Relaxed structures: Mg2TaN3

In Mg2TaN3, one Ta atom in 6 was replaced by Zr, Mo or Sn. All runs used one cell of 36 atoms, in which the atoms and the lattice relaxed.

Mg2TaN3 (C2/m), relaxed in r2SCAN+D3(BJ)-ATM:
{"group": "C2/m", "cell": {"a": 5.336, "b": 9.229, "c": 5.335, "beta": 109.64}, "sites": [["Mg", "2a", 0, 0, 0], ["Mg", "2d", 0, 0.5, 0.5], ["Mg", "4g", 0, 0.3372, 0], ["N", "4i", 0.2313, 0, 0.7381], ["N", "8j", 0.248, 0.174, 0.2667], ["Ta", "4h", 0, 0.168, 0.5]]}

Zr substituting for Ta in Mg2TaN3 (C2/m), 1 in 6, relaxed in r2SCAN:
36
Lattice="-0.8806 -4.6477 -5.0541 -0.8806 4.6477 -5.0541 7.1867 0 -5.0512" pbc="T T T"
N 3.694 0.018 -13.827
Ta 4.554 -1.557 -12.629
Mg 1.837 0 -12.636
N 5.454 3.02 -11.458
N 5.388 -3.005 -11.426
N 5.321 -0.003 -11.432
Mg 0.922 -1.521 -10.112
Mg 3.617 0.004 -10.106
Mg 0.941 1.508 -10.101
Mg 6.293 1.508 -10.111
Mg 6.296 4.642 -10.099
N 1.846 -3.005 -8.787
N 1.913 -0.003 -8.781
N 4.457 1.626 -8.757
N 1.78 3.02 -8.754
N 4.492 -1.612 -8.749
Ta 5.382 -3.074 -7.599
Ta 2.68 -1.557 -7.584
Mg 0.024 0.004 -7.581
Mg 5.397 0 -7.577
Ta 2.732 1.574 -7.559
Ta 0.024 3.084 -7.581
N 3.657 -3.022 -6.401
N 1.018 -1.578 -6.381
N 3.54 0.018 -6.385
N 0.96 1.6 -6.409
N 3.623 3.036 -6.409
Mg 4.498 -1.511 -5.052
Mg 1.819 -0.006 -5.06
Mg 4.498 1.532 -5.052
Mg -0.875 -1.521 -5.049
N 0.08 -0.067 -3.755
N -0.032 -3.048 -3.698
N -0.091 3.07 -3.727
Zr 0.904 1.537 -2.527
N 1.728 -0.067 -1.298

Zr substituting for Ta in Mg2TaN3 (C2/m), 1 in 6, relaxed in PBEsol:
36
Lattice="-0.8794 -4.6378 -5.0441 -0.8794 4.6378 -5.0441 7.1691 0 -5.0398" pbc="T T T"
N 3.681 0.017 -13.798
Ta 4.533 -1.556 -12.605
N 5.375 -3.001 -11.402
N 5.308 0 -11.41
N 5.44 3.015 -11.433
Mg 0.918 -1.519 -10.089
Mg 3.607 0.005 -10.085
Mg 0.933 1.505 -10.082
Mg 6.281 1.505 -10.089
N 1.839 -3.001 -8.769
N 1.906 0 -8.761
N 4.479 -1.606 -8.732
N 4.447 1.622 -8.74
N 1.774 3.015 -8.738
Mg 2.708 -4.637 -7.565
Ta 5.376 -3.072 -7.582
Ta 2.681 -1.556 -7.565
Mg 0.022 0 -7.565
Mg 5.385 0.001 -7.562
Ta 0.022 3.083 -7.565
Ta 2.717 1.566 -7.545
N 3.646 -3.016 -6.387
N 1.011 -1.575 -6.367
N 3.533 0.017 -6.373
N 0.957 1.595 -6.396
N 3.614 3.032 -6.395
Mg -0.874 -1.519 -5.042
Mg 4.486 -1.508 -5.041
Mg 1.816 -0.004 -5.046
Mg 7.157 -0.004 -5.036
Mg 4.486 1.53 -5.041
N -0.033 -3.043 -3.691
N 0.079 -0.065 -3.745
N -0.087 3.063 -3.72
Zr 0.902 1.54 -2.521
N 1.724 -0.065 -1.298

Zr substituting for Ta in Mg2TaN3 (C2/m), 1 in 6, relaxed in r2SCAN+D3(BJ)-ATM:
36
Lattice="-0.8788 -4.636 -5.0385 -0.8788 4.636 -5.0385 7.1674 0 -5.0347" pbc="T T T"
N 3.68 0.017 -13.786
Ta 4.538 -1.553 -12.59
N 5.372 -3 -11.387
N 5.309 -0.002 -11.394
N 5.438 3.014 -11.419
Mg 0.918 -1.517 -10.079
Mg 3.607 0.004 -10.075
Mg 0.936 1.503 -10.07
Mg 6.277 1.503 -10.079
Mg 6.278 4.631 -10.068
N 1.841 -3 -8.762
N 1.904 -0.002 -8.755
N 4.479 -1.606 -8.724
N 4.447 1.619 -8.733
N 1.775 3.014 -8.73
Mg 2.709 -4.635 -7.557
Ta 5.37 -3.068 -7.574
Ta 2.675 -1.553 -7.559
Mg 0.023 0.003 -7.557
Mg 5.382 0.001 -7.553
Ta 0.023 3.078 -7.557
Ta 2.722 1.568 -7.536
N 3.645 -3.017 -6.378
N 1.013 -1.572 -6.358
N 3.533 0.017 -6.363
N 0.956 1.594 -6.386
N 3.612 3.03 -6.386
Mg -0.873 -1.517 -5.035
Mg 4.485 -1.506 -5.036
Mg 1.814 -0.005 -5.043
Mg 4.485 1.528 -5.036
N -0.031 -3.042 -3.689
N 0.077 -0.066 -3.745
N -0.088 3.064 -3.718
Zr 0.902 1.535 -2.519
N 1.726 -0.066 -1.293

Mo substituting for Ta in Mg2TaN3 (C2/m), 1 in 6, spin-polarized, relaxed in PBEsol:
36
Lattice="-0.8749 -4.6026 -5.0361 -0.8749 4.6026 -5.0361 7.1047 0 -5.0271" pbc="T T T"
N 3.657 -0.013 -13.781
Mg 1.808 -0.003 -12.579
Ta 4.533 1.509 -12.586
N 5.402 -3.018 -11.417
N 5.28 0.005 -11.388
N 5.395 3.01 -11.408
Mg 0.934 -1.501 -10.069
Mg 6.206 -1.501 -10.064
Mg 3.57 0.012 -10.066
Mg 0.881 1.5 -10.063
N 1.738 -3.018 -8.716
N 4.401 -1.603 -8.729
N 1.86 0.005 -8.745
N 4.427 1.597 -8.728
N 1.745 3.01 -8.725
Mo 0.018 -2.963 -7.553
Mg 0.018 0.013 -7.553
Mg 5.332 -0.003 -7.553
Ta 2.725 -1.59 -7.549
Ta 2.607 1.509 -7.546
Ta 5.289 3.013 -7.547
N 3.588 -3.006 -6.368
N 0.903 -1.61 -6.38
N 3.483 -0.013 -6.352
N 0.953 1.597 -6.365
N 3.614 2.999 -6.368
Mg -0.873 -4.597 -5.042
Mg 4.445 -1.509 -5.03
Mg 1.784 0.006 -5.027
Mg -0.846 1.5 -5.043
Mg 4.445 1.479 -5.03
N -0.043 -3.006 -3.704
N 0.07 0.006 -3.727
N 0.007 2.992 -3.69
Ta 0.892 -1.418 -2.517
N 1.715 0.006 -1.306

Mo substituting for Ta in Mg2TaN3 (C2/m), 1 in 6, spin-polarized, relaxed in r2SCAN+D3(BJ)-ATM:
36
Lattice="-0.8715 -4.6078 -5.0342 -0.8715 4.6078 -5.0342 7.1344 0 -5.035" pbc="T T T"
N 3.69 -0.01 -13.783
Ta 4.596 1.487 -12.599
N 5.398 -2.995 -11.406
N 5.316 0.013 -11.389
N 5.433 3.008 -11.417
Mg 0.961 -1.504 -10.074
Mg 6.227 -1.504 -10.063
Mg 3.594 0.032 -10.069
Mg 0.894 1.495 -10.056
N 1.791 -2.995 -8.731
N 4.434 -1.597 -8.732
N 1.872 0.013 -8.749
N 4.453 1.6 -8.733
N 1.756 3.008 -8.721
Mo 0.027 -2.875 -7.551
Ta 2.789 -1.617 -7.578
Mg 0.027 0.021 -7.551
Mg 5.366 0.002 -7.552
Ta 2.592 1.487 -7.539
Ta 5.271 2.99 -7.526
N 3.607 -3.007 -6.371
N 0.912 -1.637 -6.356
N 3.498 -0.01 -6.355
N 0.97 1.578 -6.362
N 3.626 3.011 -6.372
Mg 7.121 0.006 -5.059
Mg 4.466 -1.512 -5.035
Mg 1.811 0.006 -5.011
Mg -0.84 1.495 -5.047
Mg 4.466 1.479 -5.035
N -0.044 -3.03 -3.707
N 0.076 -0.014 -3.73
N 0.013 2.971 -3.713
Ta 0.899 -1.38 -2.517
Mg 3.565 0.002 -2.518
N 1.721 -0.014 -1.304

Sn substituting for Ta in Mg2TaN3 (C2/m), 1 in 6, relaxed in r2SCAN:
36
Lattice="-0.8777 -4.637 -5.0637 -0.8775 4.6369 -5.0636 7.164 0.0001 -5.061" pbc="T T T"
N 3.69 -0.001 -13.852
Ta 4.521 -1.546 -12.661
N 5.3 0.003 -11.457
N 5.428 3.012 -11.482
N 5.369 -3.021 -11.435
Mg 0.911 -1.515 -10.118
Mg 3.6 -0.005 -10.127
Mg 0.919 1.51 -10.136
Mg 6.281 1.511 -10.117
N 1.832 -3.021 -8.818
N 4.452 -1.617 -8.765
N 1.901 0.003 -8.796
N 4.439 1.616 -8.777
N 1.771 3.014 -8.772
Ta 5.371 -3.066 -7.595
Ta 2.677 -1.556 -7.595
Mg 0.019 -0.007 -7.597
Mg 5.388 0.005 -7.596
Ta 2.716 1.561 -7.591
Ta 0.025 3.073 -7.598
N 3.638 -3.02 -6.413
N 0.986 -1.563 -6.384
N 3.511 0.002 -6.402
N 0.95 1.616 -6.426
N 3.627 3.02 -6.425
Mg -0.874 -1.515 -5.075
Mg 4.476 -1.512 -5.063
Mg 1.792 0.008 -5.059
Mg 4.481 1.509 -5.063
N 0.055 -0.048 -3.767
N -0.035 -3.022 -3.703
N -0.072 3.074 -3.745
Mg 3.57 0.004 -2.53
Sn 0.894 1.539 -2.532
N 1.737 -0.049 -1.299
Mg -0.002 0.006 -0.008

Sn substituting for Ta in Mg2TaN3 (C2/m), 1 in 6, relaxed in PBEsol:
36
Lattice="-0.8767 -4.631 -5.0578 -0.8765 4.6309 -5.0577 7.1518 0.0001 -5.0544" pbc="T T T"
N 3.682 -0.001 -13.833
N 5.418 3.009 -11.467
N 5.355 -3.018 -11.418
N 5.29 0.005 -11.444
Mg 0.911 -1.513 -10.104
Mg 3.594 -0.003 -10.115
Mg 0.917 1.509 -10.124
Mg 6.271 1.51 -10.105
N 1.832 -3.018 -8.811
N 4.444 -1.613 -8.755
N 1.897 0.005 -8.785
N 4.432 1.614 -8.766
N 1.768 3.01 -8.762
Ta 5.364 -3.069 -7.584
Ta 2.682 -1.551 -7.586
Mg 0.018 -0.009 -7.587
Mg 5.378 0.005 -7.586
Ta 2.704 1.558 -7.584
Ta 0.021 3.068 -7.589
Ta 5.381 3.084 -7.588
N 3.632 -3.017 -6.405
N 0.986 -1.557 -6.374
N 3.505 0.001 -6.395
N 0.948 1.613 -6.418
N 3.621 3.018 -6.416
Mg -0.875 -1.513 -5.071
Mg 4.469 -1.51 -5.056
Mg 1.79 0.007 -5.051
Mg 4.472 1.506 -5.057
N 0.052 -0.051 -3.762
N -0.036 -3.018 -3.698
N -0.073 3.073 -3.743
Mg 3.563 0.004 -2.527
Sn 0.894 1.539 -2.529
N 1.737 -0.051 -1.297
Mg -0.002 0.007 -0.009

Sn substituting for Ta in Mg2TaN3 (C2/m), 1 in 6, relaxed in r2SCAN+D3(BJ)-ATM:
36
Lattice="-0.8755 -4.6258 -5.0488 -0.8755 4.6257 -5.0486 7.1436 -0.0001 -5.0455" pbc="T T T"
N 3.677 -0.001 -13.813
N 5.353 -3.017 -11.399
N 5.287 0.002 -11.42
N 5.411 3.008 -11.443
Mg 0.909 -1.511 -10.087
Mg 3.59 -0.003 -10.097
Mg 0.916 1.506 -10.106
Mg 6.264 1.507 -10.087
N 1.826 -3.017 -8.794
N 1.893 0.003 -8.773
N 4.428 1.61 -8.752
N 4.439 -1.61 -8.741
N 1.766 3.008 -8.747
Ta 5.356 -3.062 -7.573
Ta 2.669 -1.551 -7.571
Mg 0.018 -0.007 -7.574
Mg 5.372 0.004 -7.573
Ta 2.704 1.558 -7.569
Ta 0.021 3.068 -7.574
Ta 5.384 3.079 -7.574
N 3.627 -3.015 -6.393
N 0.98 -1.558 -6.362
N 3.503 0 -6.381
N 0.947 1.61 -6.403
N 3.616 3.015 -6.403
Mg -0.873 -1.511 -5.061
Mg 4.464 -1.509 -5.047
Mg 1.788 0.007 -5.043
Mg 4.466 1.505 -5.048
N 0.052 -0.048 -3.758
N -0.034 -3.016 -3.696
N -0.069 3.069 -3.737
Mg 3.56 0.004 -2.523
Sn 0.892 1.536 -2.525
N 1.735 -0.049 -1.293
Mg -0.001 0.007 -0.008
